Relaxed structures from a DFT study of bis(bis(trimethylsilyl)amido)germanium adsorbed on α-cristobalite SiO2(101) with 4.9 single silanols per nm²

They can include metastable forms and reference structures, such as a clean host or a free molecule. Learned potentials proposed many of the starting structures, and made any amorphous part.

A slab (C12GeH52N2O64Si36), relaxed in r2SCAN+rVV10 with the first 40 atoms held:
167
Lattice="12.8567 0 0 -2.0524 12.6918 0 0 0 32" pbc="T T F"
H 7.08 2.814 5
H 3.353 5.987 5
H -0.375 9.16 5
H 8.755 12.333 5
H 1.73 0.184 5.474
H 10.859 3.357 5.474
H 7.132 6.53 5.474
H 3.405 9.703 5.474
O 5.86 1.102 6.332
O 2.133 4.275 6.332
O 11.262 7.448 6.332
O 7.535 10.621 6.332
Si 6.589 2.542 6.355
Si 2.862 5.715 6.355
Si -0.866 8.888 6.355
Si 8.264 12.061 6.355
Si 2.254 0.294 6.843
O 9.267 0.518 6.773
Si 11.383 3.467 6.843
O 5.539 3.691 6.773
Si 7.656 6.64 6.843
O 1.812 6.864 6.773
Si 3.929 9.813 6.843
O 10.941 10.037 6.773
O 0 2.816 6.898
O 9.129 5.989 6.898
O 5.402 9.162 6.898
O 1.675 12.335 6.898
Si 5.232 0.017 7.345
O 2.383 1.84 7.29
Si 1.505 3.19 7.345
O 11.512 5.013 7.29
Si 10.634 6.363 7.345
O 7.785 8.186 7.29
Si 6.907 9.536 7.345
O 4.058 11.358 7.29
O 7.806 2.577 7.414
O 4.078 5.75 7.414
O 0.351 8.923 7.414
O 9.48 12.096 7.414
Si 5.372 4.89 7.849
Si 1.65 8.065 7.849
Si 9.104 1.72 7.855
O 10.409 2.672 7.865
O 6.681 5.84 7.867
O 2.954 9.018 7.864
Si 10.782 11.239 7.852
O -0.774 12.195 7.863
O 5.272 0.661 8.82
O 1.531 3.839 8.821
O 10.668 6.966 8.841
O 6.933 10.171 8.832
O 5.131 4.307 9.335
O 1.442 7.489 9.34
O 8.905 1.172 9.364
O 10.604 10.669 9.353
O 0.124 2.132 10.216
O 5.558 8.439 10.228
O 1.802 11.641 10.212
Si 4.619 0.375 10.262
Si 0.883 3.565 10.268
O 9.257 5.284 10.293
Si 10.043 6.702 10.302
Si 6.299 9.878 10.284
O 3.583 1.559 10.618
O -0.148 4.747 10.641
O 9.012 7.898 10.639
O 5.262 11.052 10.674
Si 9.396 1.334 10.899
Si 5.649 4.47 10.858
Si 1.963 7.674 10.861
Si -1.755 10.858 10.884
O 7.12 3.818 10.996
O 3.434 7.032 11.026
O 10.884 0.748 11.084
O -0.275 10.26 11.109
O 5.798 6.023 11.273
Si 4.967 7.409 11.339
O 2.102 9.234 11.258
O -1.661 12.419 11.291
O 5.785 0.388 11.38
Si 12.427 1.114 11.353
O 9.475 2.88 11.373
O 2.055 3.57 11.381
Si 8.628 4.255 11.368
O 11.2 6.718 11.428
O 7.47 9.887 11.405
Si 1.275 10.614 11.359
O 8.385 0.492 11.839
Si 3.355 2.69 11.755
O 4.636 3.676 11.84
Si -0.316 5.878 11.798
O 0.932 6.904 11.829
Si 8.805 9.042 11.765
O 10.071 10.041 11.822
Si 5.038 12.215 11.783
O -0.257 1.829 12.812
O 8.724 5.034 12.799
O 5.064 8.091 12.806
O 1.498 11.315 12.815
H 5.932 8.34 13.149
H 0.647 1.875 13.153
O 3.002 1.976 13.175
O 8.521 8.349 13.212
H 2.394 11.249 13.175
O 4.652 11.597 13.233
H 3.318 1.073 13.302
H 12.156 4.274 13.293
O -0.435 5.198 13.259
H 8.823 7.439 13.316
H 7.916 11.543 13.449
H 8.241 4.672 13.548
H 5.227 10.953 13.681
H 9.275 12.614 13.738
H 6.546 6.193 14.055
C 8.666 11.828 14.189
H 9.321 10.971 14.363
H 9.215 1.837 14.645
H 5.153 5.253 14.571
H 7.875 0.705 14.84
C 6.084 5.711 14.918
H 4.034 8.268 15.032
C 8.75 1.129 15.339
H 6.737 4.906 15.265
H 9.178 6.092 15.309
H 9.939 9.001 15.453
Ge 6.606 9.781 15.593
Si 7.946 12.493 15.778
H 3.304 6.996 15.996
C 4.087 7.761 15.996
H 11.867 1.346 16.077
H 8.407 1.687 16.212
Si 5.738 6.936 16.305
C 9.128 6.091 16.401
N 6.986 8.166 16.46
C 9.868 8.979 16.543
C 11.405 0.595 16.724
H 8.496 5.258 16.714
N 7.259 11.151 16.687
H 10.139 5.887 16.766
H 3.842 8.476 16.786
H 10.84 8.659 16.928
H 9.683 9.994 16.89
H 10.124 12.559 16.989
Si 8.571 7.749 17.088
H 11.089 1.1 17.637
H 4.747 5.258 17.794
C 5.585 5.954 17.892
H 6.474 5.361 18.112
H 7.29 0.421 18.204
H 4.745 10.177 18.45
Si 6.947 11.309 18.402
H 8.879 1.127 18.515
C 8.224 0.289 18.756
H 5.385 6.595 18.753
H 6.018 9.01 18.811
C 8.588 7.571 18.954
C 5.697 10.038 18.97
H 9.165 10.382 19.138
H 8.035 6.685 19.271
H 9.619 7.455 19.299
C 8.51 11.202 19.433
H 9.087 12.125 19.358
H 8.162 8.428 19.476
H 7.992 0.355 19.823
H 5.506 10.176 20.038
H 8.258 11.06 20.488

A slab (C12GeH52N2O64Si36), relaxed in r2SCAN+rVV10 with the first 40 atoms held:
167
Lattice="12.8567 0 0 -2.0524 12.6918 0 0 0 32" pbc="T T F"
H 7.08 2.814 5
H 3.353 5.987 5
H -0.375 9.16 5
H 8.755 12.333 5
H 1.73 0.184 5.474
H 10.859 3.357 5.474
H 7.132 6.53 5.474
H 3.405 9.703 5.474
O 5.86 1.102 6.332
O 2.133 4.275 6.332
O 11.262 7.448 6.332
O 7.535 10.621 6.332
Si 6.589 2.542 6.355
Si 2.862 5.715 6.355
Si -0.866 8.888 6.355
Si 8.264 12.061 6.355
Si 2.254 0.294 6.843
O 9.267 0.518 6.773
Si 11.383 3.467 6.843
O 5.539 3.691 6.773
Si 7.656 6.64 6.843
O 1.812 6.864 6.773
Si 3.929 9.813 6.843
O 10.941 10.037 6.773
O 0 2.816 6.898
O 9.129 5.989 6.898
O 5.402 9.162 6.898
O 1.675 12.335 6.898
Si 5.232 0.017 7.345
O 2.383 1.84 7.29
Si 1.505 3.19 7.345
O 11.512 5.013 7.29
Si 10.634 6.363 7.345
O 7.785 8.186 7.29
Si 6.907 9.536 7.345
O 4.058 11.358 7.29
O 7.806 2.577 7.414
O 4.078 5.75 7.414
O 0.351 8.923 7.414
O 9.48 12.096 7.414
Si 9.109 1.722 7.848
Si 10.776 11.238 7.849
O 10.409 2.678 7.862
Si 5.377 4.891 7.854
O 6.679 5.847 7.863
Si 1.647 8.064 7.852
O 2.954 9.015 7.866
O -0.774 12.188 7.865
O 5.274 0.635 8.835
O 1.543 3.832 8.823
O 10.675 7.01 8.819
O 6.911 10.145 8.842
O 1.414 7.498 9.347
O 10.538 10.669 9.341
O 8.945 1.158 9.351
O 5.191 4.307 9.351
O 0.127 2.13 10.223
O 9.19 5.351 10.203
O 1.758 11.659 10.238
Si 4.616 0.373 10.282
Si 0.889 3.559 10.266
Si 9.996 6.755 10.252
O 5.482 8.524 10.348
Si 6.28 9.931 10.312
O 3.598 1.585 10.611
O -0.147 4.748 10.613
O 8.985 7.964 10.588
O 5.294 11.163 10.651
Si 9.435 1.396 10.875
Si 5.67 4.512 10.886
Si 1.918 7.669 10.876
Si 11.067 10.843 10.86
O 3.384 7.026 11.033
O -0.322 10.193 10.993
O 10.898 0.769 11.137
O 7.15 3.909 11.12
O 9.56 2.963 11.247
O 5.774 6.076 11.266
O 2.04 9.225 11.303
Si 1.201 10.606 11.336
O -1.648 12.401 11.268
O 5.759 0.376 11.425
Si 12.455 1.105 11.37
O 2.048 3.577 11.395
Si 8.688 4.318 11.351
O 11.15 6.738 11.386
Si 4.903 7.432 11.4
O 7.464 9.943 11.418
Si -0.388 5.878 11.749
O 8.362 0.658 11.826
Si 3.368 2.71 11.753
O 4.636 3.709 11.839
O 0.88 6.879 11.84
Si 8.779 9.063 11.761
O 10.047 10.065 11.845
Si 5.082 12.296 11.792
O -0.15 1.803 12.825
O 8.897 5.029 12.808
O 1.345 11.351 12.776
O 4.91 7.997 12.912
H 0.767 1.78 13.137
O 3.021 1.983 13.171
H 9.799 4.997 13.157
O -0.73 5.159 13.172
H 8.639 7.359 13.204
O 8.521 8.316 13.179
H 3.397 1.105 13.31
H -0.398 4.263 13.298
H 5.707 8.344 13.331
O 4.918 11.616 13.251
H 1.626 10.796 13.514
H 7.974 11.65 13.493
H 5.588 11.755 13.933
H 9.96 0.616 14.092
H 3.131 9.411 14.149
H 9.41 12.395 14.18
H 1.609 8.525 14.334
C 8.325 12.318 14.286
H 7.524 1.408 14.504
C 2.335 9.156 14.856
H 3.223 12.126 15.139
H 4.353 6.608 15.167
H 1.833 10.066 15.2
H 8.584 9.315 15.405
H 2.731 5.99 15.465
C 7.629 1.587 15.577
H 8.646 1.941 15.755
H 6.951 2.407 15.832
Ge 5.623 9.653 15.812
C 3.553 6.56 15.908
Si 7.901 11.661 15.981
H 9.886 10.246 16.125
C 8.812 10.039 16.189
N 6.16 11.427 16.177
C 3.326 12.396 16.193
H 4.78 0.602 16.37
Si 2.982 8.274 16.382
Si 7.164 0.083 16.602
H 3.921 6.005 16.774
H 2.919 11.586 16.799
H 0.712 7.633 17.012
H 11.706 0.231 17.131
N 4.284 9.235 17.068
H 10.203 1.142 17.236
H 8.63 9.575 17.161
C 10.626 0.137 17.282
C 1.511 8.167 17.536
H 1.13 9.16 17.785
H 8.416 12.441 18.29
C 7.268 0.581 18.405
H 1.701 7.634 18.468
H 6.608 1.438 18.57
H 8.276 0.883 18.695
Si 4.584 9.222 18.79
H 7.061 9.181 18.762
H 6.509 10.856 18.821
H 5.365 6.875 18.973
H 4.897 12.481 19.083
C 6.304 9.851 19.181
H 3.629 6.934 19.276
H 3.072 11.164 19.252
C 4.57 7.461 19.441
C 3.306 10.216 19.738
H 2.373 9.661 19.843
H 6.439 9.844 20.267
H 4.756 7.466 20.519
H 3.669 10.439 20.745

A slab (C12GeH52N2O64Si36), relaxed in r2SCAN+rVV10 with the first 40 atoms held:
167
Lattice="12.8567 0 0 -2.0524 12.6918 0 0 0 32" pbc="T T F"
H 7.08 2.814 5
H 3.353 5.987 5
H -0.375 9.16 5
H 8.755 12.333 5
H 1.73 0.184 5.474
H 10.859 3.357 5.474
H 7.132 6.53 5.474
H 3.405 9.703 5.474
O 5.86 1.102 6.332
O 2.133 4.275 6.332
O 11.262 7.448 6.332
O 7.535 10.621 6.332
Si 6.589 2.542 6.355
Si 2.862 5.715 6.355
Si -0.866 8.888 6.355
Si 8.264 12.061 6.355
Si 2.254 0.294 6.843
O 9.267 0.518 6.773
Si 11.383 3.467 6.843
O 5.539 3.691 6.773
Si 7.656 6.64 6.843
O 1.812 6.864 6.773
Si 3.929 9.813 6.843
O 10.941 10.037 6.773
O 0 2.816 6.898
O 9.129 5.989 6.898
O 5.402 9.162 6.898
O 1.675 12.335 6.898
Si 5.232 0.017 7.345
O 2.383 1.84 7.29
Si 1.505 3.19 7.345
O 11.512 5.013 7.29
Si 10.634 6.363 7.345
O 7.785 8.186 7.29
Si 6.907 9.536 7.345
O 4.058 11.358 7.29
O 7.806 2.577 7.414
O 4.078 5.75 7.414
O 0.351 8.923 7.414
O 9.48 12.096 7.414
Si 9.105 1.718 7.855
O 10.408 2.674 7.864
Si 5.373 4.891 7.85
O 6.68 5.843 7.866
Si 1.652 8.065 7.851
O 2.953 9.022 7.864
Si 10.78 11.239 7.853
O -0.774 12.192 7.864
O 5.263 0.661 8.822
O 1.528 3.83 8.824
O 10.652 7 8.831
O 6.928 10.172 8.826
O 5.136 4.31 9.337
O 8.922 1.143 9.355
O 1.472 7.492 9.35
O 10.587 10.674 9.356
O 0.09 2.134 10.222
O 9.211 5.319 10.228
O 5.503 8.484 10.248
O 1.778 11.657 10.217
Si 4.595 0.394 10.26
Si 0.861 3.559 10.262
Si 9.994 6.736 10.279
Si 6.272 9.91 10.271
O 3.559 1.582 10.604
O -0.172 4.748 10.612
O 5.246 11.11 10.617
O 8.985 7.94 10.652
Si 9.391 1.352 10.894
Si 5.646 4.488 10.863
Si 1.952 7.684 10.886
Si 11.072 10.868 10.89
O 7.116 3.848 11.019
O 10.866 0.749 11.144
O 3.426 7.083 11.133
O -0.305 10.268 11.112
O 9.501 2.917 11.272
Si 8.635 4.279 11.338
O 5.786 6.046 11.258
O 2.058 9.247 11.283
O -1.674 12.427 11.297
O 5.751 0.415 11.391
Si 12.413 1.122 11.378
O 2.023 3.581 11.387
O 11.155 6.725 11.41
Si 4.978 7.438 11.38
O 7.438 9.939 11.39
Si 1.241 10.634 11.36
Si 3.337 2.711 11.747
O 8.343 0.551 11.833
O 4.614 3.699 11.831
Si -0.365 5.878 11.758
O 0.902 6.879 11.812
Si 8.755 9.083 11.78
O 10.04 10.066 11.841
Si 5.021 12.246 11.751
O -0.212 1.841 12.826
O 8.683 4.971 12.8
O 5.213 8.109 12.846
O 1.46 11.343 12.818
H 0.694 1.805 13.166
O 2.983 1.988 13.165
O -0.618 5.173 13.202
H 9.526 5.244 13.183
H 6.115 8.051 13.19
O 8.376 8.441 13.221
H 2.365 11.299 13.16
O 4.666 11.542 13.177
H 3.328 1.099 13.302
H -0.447 4.226 13.271
H 5.071 10.688 13.364
H -1.281 8.338 13.476
H 8.952 7.798 13.666
H 0.048 9.443 13.779
H 10.136 3.014 13.975
C -0.539 8.633 14.221
H 0.139 7.792 14.385
H 8.759 2.055 14.497
H 10.767 11.31 14.721
C 9.693 2.512 14.837
H 9.446 10.161 14.914
H 7.659 5.091 15.038
H 10.371 1.706 15.124
H -0.19 2.811 15.288
C 10.323 10.584 15.409
H 0.708 5.746 15.483
Ge 10.26 6.534 15.583
Si -1.277 9.258 15.819
H 6.92 3.779 15.939
C 7.706 4.539 15.978
H 0.588 10.8 16.165
Si 9.353 3.69 16.255
H 9.983 11.127 16.292
C -0.14 2.824 16.378
N 10.604 4.918 16.45
C 0.63 5.707 16.573
H 12.122 1.984 16.74
H 0.899 2.639 16.668
N 10.896 7.893 16.698
H 7.461 5.218 16.799
C 0.126 10.03 16.789
H 0.448 6.719 16.934
H 1.598 5.376 16.959
H 0.898 9.297 17.037
Si -0.679 4.476 17.089
H 8.355 1.983 17.705
H -0.194 10.51 17.715
C 9.193 2.676 17.822
H 10.08 2.077 18.032
H 8.868 9.846 18.211
H 8.353 6.9 18.396
Si 10.558 8.025 18.412
H 10.452 10.534 18.575
H 8.989 3.298 18.696
H 9.609 5.727 18.793
C 9.786 9.695 18.782
C 9.29 6.756 18.943
C -0.684 4.274 18.953
H 11.596 3.397 19.25
H -0.099 7.073 19.174
H 0.341 4.128 19.307
H -0.169 8.814 19.413
H 11.761 5.132 19.483
C -0.754 7.894 19.466
H 9.529 9.74 19.844
H 9.069 6.896 20.005
H -1.028 7.741 20.514

A slab (C12GeH52N2O64Si36), relaxed in r2SCAN+rVV10 with the first 40 atoms held:
167
Lattice="12.8567 0 0 -2.0524 12.6918 0 0 0 32" pbc="T T F"
H 7.08 2.814 5
H 3.353 5.987 5
H -0.375 9.16 5
H 8.755 12.333 5
H 1.73 0.184 5.474
H 10.859 3.357 5.474
H 7.132 6.53 5.474
H 3.405 9.703 5.474
O 5.86 1.102 6.332
O 2.133 4.275 6.332
O 11.262 7.448 6.332
O 7.535 10.621 6.332
Si 6.589 2.542 6.355
Si 2.862 5.715 6.355
Si -0.866 8.888 6.355
Si 8.264 12.061 6.355
Si 2.254 0.294 6.843
O 9.267 0.518 6.773
Si 11.383 3.467 6.843
O 5.539 3.691 6.773
Si 7.656 6.64 6.843
O 1.812 6.864 6.773
Si 3.929 9.813 6.843
O 10.941 10.037 6.773
O 0 2.816 6.898
O 9.129 5.989 6.898
O 5.402 9.162 6.898
O 1.675 12.335 6.898
Si 5.232 0.017 7.345
O 2.383 1.84 7.29
Si 1.505 3.19 7.345
O 11.512 5.013 7.29
Si 10.634 6.363 7.345
O 7.785 8.186 7.29
Si 6.907 9.536 7.345
O 4.058 11.358 7.29
O 7.806 2.577 7.414
O 4.078 5.75 7.414
O 0.351 8.923 7.414
O 9.48 12.096 7.414
Si 9.102 1.719 7.85
O 10.408 2.669 7.865
Si 5.379 4.893 7.852
O 6.68 5.85 7.863
Si 1.65 8.064 7.856
O 2.954 9.019 7.864
Si 10.78 11.237 7.853
O -0.775 12.193 7.864
O 5.274 0.657 8.82
O 1.505 3.811 8.84
O 10.653 7.027 8.809
O 6.936 10.174 8.825
O 8.866 1.153 9.343
O 5.199 4.326 9.353
O 1.464 7.501 9.362
O 10.593 10.656 9.351
O 9.251 5.314 10.21
Si 9.994 6.754 10.248
O 5.477 8.507 10.237
O 1.749 11.676 10.208
Si 4.588 0.403 10.251
O 0.058 2.17 10.282
Si 0.875 3.57 10.309
Si 6.265 9.922 10.264
O 3.572 1.611 10.569
O 8.943 7.931 10.597
O 5.247 11.129 10.6
O -0.126 4.784 10.683
Si 9.371 1.34 10.869
Si 5.68 4.531 10.888
Si 1.938 7.707 10.9
Si 11.056 10.852 10.892
O 10.833 0.683 11.037
O 7.161 3.936 11.124
O 3.41 7.099 11.147
O -0.318 10.271 11.143
O 9.517 2.899 11.27
O 5.787 6.096 11.278
O 2.057 9.274 11.279
O -1.711 12.414 11.289
O 5.739 0.409 11.389
Si 12.361 1.101 11.364
O 2.054 3.561 11.415
Si 8.711 4.297 11.361
O 11.169 6.812 11.35
Si 4.958 7.474 11.38
O 7.421 9.936 11.398
Si 1.229 10.656 11.363
Si 8.734 9.056 11.745
Si 5.012 12.25 11.745
O 8.326 0.566 11.838
Si 3.388 2.708 11.754
O 4.637 3.735 11.828
Si -0.391 5.945 11.782
O 10.014 10.042 11.829
O 0.895 6.928 11.861
O 12.55 1.822 12.797
O 8.941 5.022 12.805
O 5.185 8.172 12.84
O 1.46 11.383 12.808
H 3.205 0.971 13.138
H 9.85 5.001 13.141
H 2.372 11.387 13.132
O 3.245 1.935 13.172
O -0.85 5.346 13.216
H 6.095 8.139 13.17
O 8.393 8.329 13.165
O 4.685 11.52 13.167
H 8.722 7.429 13.279
H 4.994 10.612 13.272
H 12.524 1.344 13.639
H 8.893 12.187 13.571
H -0.392 4.63 13.691
H -1.031 12.092 13.838
H 10.301 2.715 13.866
H 1.935 5.061 14.16
H 7.276 12.15 14.258
C 8.34 12.175 14.512
H 8.785 2.192 14.597
H 3.06 3.793 14.672
H 3.542 5.488 14.715
H 10.74 10.969 14.66
C 9.827 2.449 14.812
C -1.231 11.591 14.789
C 2.706 4.803 14.89
H -0.383 10.924 14.967
H 8.575 11.24 15.025
H 9.81 3.341 15.446
H 2.671 1.439 15.453
Si 10.656 0.977 15.617
Ge -0.006 3.182 15.661
N 12.362 1.356 15.874
Si 0.71 0.113 16.211
H 0.505 6.78 16.223
C 2.418 0.861 16.346
H 3.138 0.039 16.412
H 2.121 7.453 16.416
Si 2.159 5.002 16.67
C 1.421 6.715 16.817
H 8.742 0.194 16.913
N 1.007 3.737 17.125
C 9.724 0.588 17.194
H 2.561 1.51 17.207
H 4.419 5.616 17.411
H 4.178 3.875 17.554
H 10.192 11.227 17.603
C 3.704 4.846 17.716
H 9.561 1.468 17.817
H 1.18 7.002 17.84
C -1.761 11.824 17.751
H 8.166 12.523 17.805
H -0.948 11.127 17.973
H 11.757 1.688 18.572
H 11.06 3.307 18.562
H -1.914 12.447 18.633
Si 0.67 3.43 18.818
H 3.532 4.963 18.786
C 11.831 2.678 19.016
H 1.855 1.277 19.302
H -0.144 5.711 19.389
H 2.945 2.647 19.508
C 1.917 2.308 19.652
C 0.628 5.042 19.777
H 1.572 5.587 19.783
H 11.594 2.588 20.08
H 1.721 2.3 20.728
H 0.375 4.816 20.817
